Relaxed structures: R-3m YOF(01-12) on Fm-3m LiI(110)

5 cells of YOF(01-12) on 5 of LiI(110), with [4-3-11] along [1-11]; the film is strained by +4.3% and −4.0% in the plane and +0.4% along its normal. The learned potential PET-MAD placed the film on the substrate, for up to three pairs of terminations. DFT then relaxed up to 6 Å on each side of the interface, with the rest of the substrate held and the rest of the film rigid, and the same atoms of each slab alone.

The interface (60 F, 45 I, 45 Li, 60 O and 60 Y atoms), relaxed in r2SCAN+rVV10:
270
Lattice="-8.443 5.9701 0 -4.2215 -11.9402 0 0 0 50.4" pbc="T T F"
I -8.436 -8.955 6.916
I -4.214 -8.955 6.916
I -8.436 -2.985 6.916
I -4.214 -2.985 6.916
I -8.436 2.985 6.916
Li -4.22 -11.931 7.344
Li -8.441 -5.961 7.344
Li -4.219 -5.961 7.344
Li -8.441 0.009 7.344
Li -4.22 0.009 7.344
Li -6.322 -8.946 8.84
Li -10.544 -2.976 8.84
Li -6.322 -2.976 8.84
Li -2.101 -2.976 8.84
Li -6.322 2.994 8.84
I -10.551 -5.967 9.125
I -6.33 -5.967 9.125
I -10.551 0.003 9.125
I -6.33 0.003 9.125
I -2.108 0.003 9.125
I -4.223 -8.961 11.169
I -8.445 -2.991 11.169
I -4.223 -2.991 11.169
I -8.445 2.979 11.169
I -4.223 2.979 11.169
Li -4.221 -11.937 11.256
Li -8.442 -5.967 11.256
Li -4.221 -5.967 11.256
Li -8.442 0.003 11.256
Li -4.221 0.003 11.256
Li -6.332 -8.955 13.254
I -10.554 -5.97 13.254
I -6.332 -5.97 13.254
I -2.111 -5.97 13.254
Li -10.554 -2.985 13.254
Li -6.332 -2.985 13.254
Li -2.111 -2.985 13.254
I -6.332 0 13.254
I -2.111 0 13.254
Li -6.332 2.985 13.254
I -4.221 -8.955 15.365
Li -8.443 -5.97 15.365
Li -4.221 -5.97 15.365
I -8.443 -2.985 15.365
I -4.222 -2.985 15.365
Li -8.443 0 15.365
Li -4.221 0 15.365
Li 0 0 15.365
I -8.443 2.985 15.365
I -4.221 2.985 15.365
Li -6.332 -8.955 17.476
I -10.554 -5.97 17.476
I -6.332 -5.97 17.476
I -2.111 -5.97 17.476
Li -10.554 -2.985 17.476
Li -6.332 -2.985 17.476
Li -2.111 -2.985 17.476
I -6.332 0 17.476
I -2.111 0 17.476
Li -6.332 2.985 17.476
I -8.413 -3.013 19.484
Li -8.433 0.026 19.513
I -8.469 3.03 19.536
I -4.207 -8.967 19.648
I -8.454 -8.94 19.56
Li -8.585 -5.97 19.65
Li -4.222 -6.034 19.554
I -4.213 -3.012 19.591
Li -12.615 -5.928 19.726
Li -4.197 0.009 19.666
Li -2.072 -3.025 21.539
I -6.388 0.055 21.53
Li -10.268 -3.128 21.633
Li -6.39 -2.818 21.575
I -10.508 -0.096 21.644
Li -6.333 3.101 21.631
Li -6.504 -8.979 21.654
I -6.329 -6.117 21.747
I -10.562 -5.945 21.743
I -2.091 0.152 21.864
Li -4.174 -6.001 23.389
I -8.222 -3.182 23.602
I -4.207 -2.705 23.649
I -8.439 2.9 23.617
Li -4.909 0.058 23.801
I -4.472 2.981 23.841
Li -8.038 -6.087 24.146
Li -1.887 -1.35 24.273
Li -9.95 0.758 24.43
I -4.335 -8.501 24.637
F -3.286 -5.488 24.843
F -5.182 -0.166 25.632
O -7.917 -6.262 26.075
O -1.933 -1.436 26.131
F -11.574 -5.248 26.186
O -9.504 0.86 26.276
O -7.006 -9.968 26.46
F -6.729 3.153 26.476
F -5.119 -3.965 26.56
O -8.78 -2.763 26.578
Y -4.053 -1.934 26.898
Y -6.645 -7.952 27.014
Y -9.99 -6.776 26.982
Y -3.233 -5.44 27.009
Y -7.389 -4.313 26.999
Y -4.862 1.607 27.017
Y -9.039 2.887 26.96
Y -10.789 -3.289 27.096
Y -1.456 0.458 27.125
Y -8.37 -0.78 27.17
F -5.335 -6.214 27.606
F -6.351 -1.966 27.613
F -7.032 0.983 27.731
F -4.625 -9.414 27.782
O -8.671 -8.297 27.847
O -2.712 -3.477 27.795
F -8.107 4.912 27.783
O -9.502 -4.888 27.916
O -10.55 -1.174 27.865
O -3.63 -0.062 27.91
O -7.093 -4.383 29.21
O -8.824 2.749 29.233
O -6.376 -7.974 29.306
O -1.283 0.397 29.336
F -10.307 -6.886 29.395
F -3.586 -5.537 29.385
F -11.091 -3.292 29.406
F -4.4 -2.116 29.375
O -8.122 -0.833 29.363
F -5.192 1.565 29.376
Y -2.558 -3.593 30.047
Y -8.478 -8.383 30.084
Y -5.842 -5.998 30.149
Y -9.322 -4.836 30.097
Y -6.699 -2.413 30.148
Y -10.209 -1.236 30.109
Y -3.432 -0.053 30.092
Y -5.052 -9.566 30.166
Y -7.554 1.159 30.152
Y -8.383 4.74 30.156
F -4.056 -7.55 30.843
F -5.754 -0.394 30.838
O -7.986 -6.389 30.929
F -11.643 -5.191 30.872
F -4.924 -3.975 30.909
O -8.838 -2.856 30.929
O -2.08 -1.643 30.921
O -9.708 0.771 30.926
O -2.945 1.946 30.941
F -6.602 3.164 30.889
O -4.855 -9.643 32.407
O -5.699 -6.061 32.407
O -6.543 -2.478 32.407
O -7.388 1.104 32.407
O -8.232 4.686 32.407
F -8.798 -8.483 32.476
F -9.642 -4.901 32.476
F -2.888 -3.707 32.476
F -10.487 -1.319 32.476
F -3.732 -0.125 32.476
Y -7.837 -6.455 33.176
Y -8.681 -2.873 33.176
Y -1.927 -1.679 33.176
Y -9.526 0.709 33.176
Y -2.771 1.903 33.176
Y -4.371 -7.661 33.267
Y -11.97 -5.273 33.267
Y -5.215 -4.079 33.267
Y -6.059 -0.497 33.267
Y -6.904 3.086 33.267
O -6.509 -8.053 34.034
F -10.165 -6.824 33.965
F -3.411 -5.63 33.965
O -7.354 -4.471 34.034
F -11.01 -3.242 33.965
F -4.255 -2.048 33.965
O -8.198 -0.889 34.034
O -1.444 0.305 34.034
F -5.099 1.534 33.965
O -9.042 2.693 34.034
O -4.181 -7.658 35.514
O -11.78 -5.27 35.514
O -5.026 -4.076 35.514
O -5.87 -0.494 35.514
O -6.714 3.088 35.514
F -8.125 -6.499 35.584
F -8.969 -2.917 35.584
F -2.215 -1.722 35.584
F -9.813 0.666 35.584
F -3.059 1.859 35.584
Y -6.319 -8.052 36.283
Y -7.163 -4.47 36.283
Y -8.008 -0.888 36.283
Y -1.253 0.306 36.283
Y -8.852 2.694 36.283
Y -10.452 -6.87 36.374
Y -3.697 -5.676 36.374
Y -11.296 -3.288 36.374
Y -4.542 -2.094 36.374
Y -5.386 1.488 36.374
O -4.992 -9.65 37.142
F -8.648 -8.421 37.072
O -5.836 -6.068 37.142
F -9.492 -4.839 37.072
F -2.737 -3.645 37.072
O -6.68 -2.486 37.142
F -10.336 -1.257 37.072
F -3.582 -0.063 37.072
O -7.524 1.096 37.142
O -8.369 4.678 37.142
O -10.281 -6.91 38.622
O -3.527 -5.716 38.622
O -11.126 -3.328 38.622
O -4.371 -2.134 38.622
O -5.215 1.448 38.622
F -6.634 -8.148 38.684
F -7.478 -4.566 38.684
F -8.322 -0.984 38.684
F -1.568 0.21 38.684
F -9.167 2.598 38.684
Y -4.82 -9.718 39.408
Y -5.664 -6.136 39.408
Y -6.509 -2.554 39.408
Y -7.353 1.028 39.408
Y -8.197 4.61 39.408
Y -8.956 -8.506 39.466
Y -9.8 -4.924 39.466
Y -3.046 -3.73 39.466
Y -10.645 -1.342 39.466
Y -3.89 -0.148 39.466
F -7.99 -6.477 40.198
F -8.834 -2.895 40.198
F -2.08 -1.701 40.198
F -9.678 0.687 40.198
F -2.924 1.881 40.198
O -4.349 -7.737 40.266
O -11.947 -5.349 40.266
O -5.193 -4.155 40.266
O -6.037 -0.573 40.266
O -6.881 3.009 40.266
O -8.77 -8.548 41.672
O -9.615 -4.966 41.672
O -2.86 -3.772 41.672
O -10.459 -1.384 41.672
O -3.704 -0.19 41.672
F -5.16 -9.817 41.857
F -6.004 -6.235 41.857
F -6.848 -2.653 41.857
F -7.693 0.929 41.857
F -8.537 4.511 41.857
Y -4.092 -7.771 42.515
Y -11.691 -5.383 42.515
Y -4.936 -4.189 42.515
Y -5.78 -0.607 42.515
Y -6.625 2.976 42.515
Y -8.331 -6.558 42.559
Y -9.176 -2.976 42.559
Y -2.421 -1.782 42.559
Y -10.02 0.606 42.559
Y -3.266 1.8 42.559
O -10.377 -6.986 43.314
O -3.623 -5.792 43.314
O -11.222 -3.404 43.314
O -4.467 -2.21 43.314
O -5.312 1.373 43.314
F -6.723 -8.184 43.484
F -7.567 -4.602 43.484
F -8.411 -1.02 43.484
F -1.657 0.174 43.484
F -9.256 2.562 43.484

The strained slab of R-3m YOF(01-12) alone (60 F, 60 O and 60 Y atoms), relaxed in r2SCAN+rVV10:
180
Lattice="-8.443 5.9701 0 -4.2215 -11.9402 0 0 0 30.72" pbc="T T F"
F -3.96 -7.524 6.69
F -11.552 -5.138 6.683
F -4.753 -3.942 6.658
F -5.629 -0.363 6.68
F -6.492 3.22 6.687
O -7.072 -9.902 6.859
O -7.924 -6.323 6.857
O -8.769 -2.741 6.857
O -2.002 -1.545 6.859
O -9.604 0.843 6.858
Y -6.608 -7.921 7.643
Y -9.97 -6.75 7.601
Y -3.21 -5.548 7.595
Y -7.464 -4.344 7.649
Y -10.815 -3.164 7.601
Y -4.049 -1.973 7.595
Y -8.298 -0.762 7.643
Y -1.539 0.435 7.646
Y -4.897 1.608 7.599
Y -9.135 2.822 7.645
F -4.685 -9.479 8.288
F -5.537 -5.882 8.279
F -6.37 -2.326 8.274
F -7.215 1.262 8.285
F -8.062 4.853 8.289
O -8.681 -8.344 8.486
O -9.529 -4.762 8.489
O -2.764 -3.566 8.489
O -10.369 -1.179 8.486
O -3.61 0.015 8.486
O -6.338 -7.964 9.882
O -7.189 -4.385 9.887
O -8.025 -0.806 9.882
O -1.273 0.392 9.886
O -8.868 2.779 9.885
F -10.309 -6.832 9.96
F -3.558 -5.636 9.955
F -11.155 -3.247 9.959
F -4.401 -2.053 9.955
F -5.242 1.526 9.957
Y -5.023 -9.567 10.743
Y -8.487 -8.391 10.686
Y -5.867 -5.985 10.743
Y -9.333 -4.81 10.689
Y -2.575 -3.616 10.686
Y -6.71 -2.405 10.743
Y -10.176 -1.228 10.685
Y -3.42 -0.034 10.685
Y -7.553 1.176 10.743
Y -8.399 4.76 10.744
F -4.056 -7.554 11.464
O -8.006 -6.404 11.525
F -11.654 -5.167 11.464
F -4.9 -3.972 11.463
O -8.851 -2.821 11.525
O -2.095 -1.629 11.524
F -5.744 -0.391 11.464
O -9.693 0.759 11.523
O -2.939 1.955 11.524
F -6.587 3.19 11.465
O -4.856 -9.633 13.004
O -5.7 -6.051 13.004
O -6.545 -2.469 13.004
O -7.389 1.114 13.004
O -8.233 4.696 13.004
F -8.799 -8.474 13.073
F -9.644 -4.891 13.073
F -2.889 -3.697 13.073
F -10.488 -1.309 13.073
F -3.733 -0.115 13.073
Y -7.838 -6.445 13.773
Y -8.683 -2.863 13.773
Y -1.928 -1.669 13.773
Y -9.527 0.719 13.773
Y -2.772 1.913 13.773
Y -4.372 -7.651 13.864
Y -11.971 -5.263 13.864
Y -5.216 -4.069 13.864
Y -6.061 -0.487 13.864
Y -6.905 3.095 13.864
O -6.511 -8.043 14.631
F -10.166 -6.814 14.562
F -3.412 -5.62 14.562
O -7.355 -4.461 14.631
F -11.011 -3.232 14.562
F -4.256 -2.038 14.562
O -8.199 -0.879 14.631
O -1.445 0.315 14.631
F -5.101 1.544 14.562
O -9.043 2.703 14.631
O -4.182 -7.648 16.112
O -11.781 -5.26 16.112
O -5.027 -4.066 16.112
O -5.871 -0.484 16.112
O -6.715 3.098 16.112
F -8.126 -6.489 16.181
F -8.97 -2.907 16.181
F -2.216 -1.713 16.181
F -9.814 0.675 16.181
F -3.06 1.869 16.181
Y -6.32 -8.043 16.88
Y -7.165 -4.46 16.88
Y -8.009 -0.878 16.88
Y -1.255 0.316 16.88
Y -8.853 2.704 16.88
Y -10.453 -6.86 16.971
Y -3.698 -5.666 16.971
Y -11.297 -3.278 16.971
Y -4.543 -2.084 16.971
Y -5.387 1.498 16.971
O -4.993 -9.641 17.739
F -8.649 -8.412 17.669
O -5.837 -6.059 17.739
F -9.493 -4.83 17.669
F -2.739 -3.636 17.669
O -6.681 -2.477 17.739
F -10.337 -1.247 17.669
F -3.583 -0.053 17.669
O -7.526 1.105 17.739
O -8.37 4.688 17.739
O -10.282 -6.9 19.219
O -3.528 -5.706 19.219
O -11.127 -3.318 19.219
O -4.372 -2.124 19.219
O -5.217 1.458 19.219
F -6.635 -8.138 19.281
F -7.479 -4.556 19.281
F -8.324 -0.974 19.281
F -1.569 0.22 19.281
F -9.168 2.608 19.281
Y -4.821 -9.708 20.005
Y -5.666 -6.126 20.005
Y -6.51 -2.544 20.005
Y -7.354 1.038 20.005
Y -8.198 4.62 20.005
Y -8.957 -8.496 20.063
Y -9.802 -4.914 20.063
Y -3.047 -3.72 20.063
Y -10.646 -1.332 20.063
Y -3.891 -0.138 20.063
F -7.991 -6.468 20.795
F -8.835 -2.885 20.795
F -2.081 -1.691 20.795
F -9.68 0.697 20.795
F -2.925 1.891 20.795
O -4.35 -7.728 20.863
O -11.949 -5.34 20.863
O -5.194 -4.146 20.863
O -6.038 -0.563 20.863
O -6.883 3.019 20.863
O -8.771 -8.539 22.269
O -9.616 -4.957 22.269
O -2.861 -3.763 22.269
O -10.46 -1.375 22.269
O -3.706 -0.18 22.269
F -5.161 -9.807 22.454
F -6.005 -6.225 22.454
F -6.85 -2.643 22.454
F -7.694 0.939 22.454
F -8.538 4.521 22.454
Y -4.093 -7.761 23.112
Y -11.692 -5.373 23.112
Y -4.937 -4.179 23.112
Y -5.782 -0.597 23.112
Y -6.626 2.985 23.112
Y -8.333 -6.548 23.157
Y -9.177 -2.966 23.157
Y -2.422 -1.772 23.157
Y -10.021 0.616 23.157
Y -3.267 1.81 23.157
O -10.379 -6.976 23.911
O -3.624 -5.782 23.911
O -11.223 -3.394 23.911
O -4.469 -2.2 23.911
O -5.313 1.382 23.911
F -6.724 -8.174 24.081
F -7.568 -4.592 24.081
F -8.412 -1.01 24.081
F -1.658 0.184 24.081
F -9.257 2.572 24.081
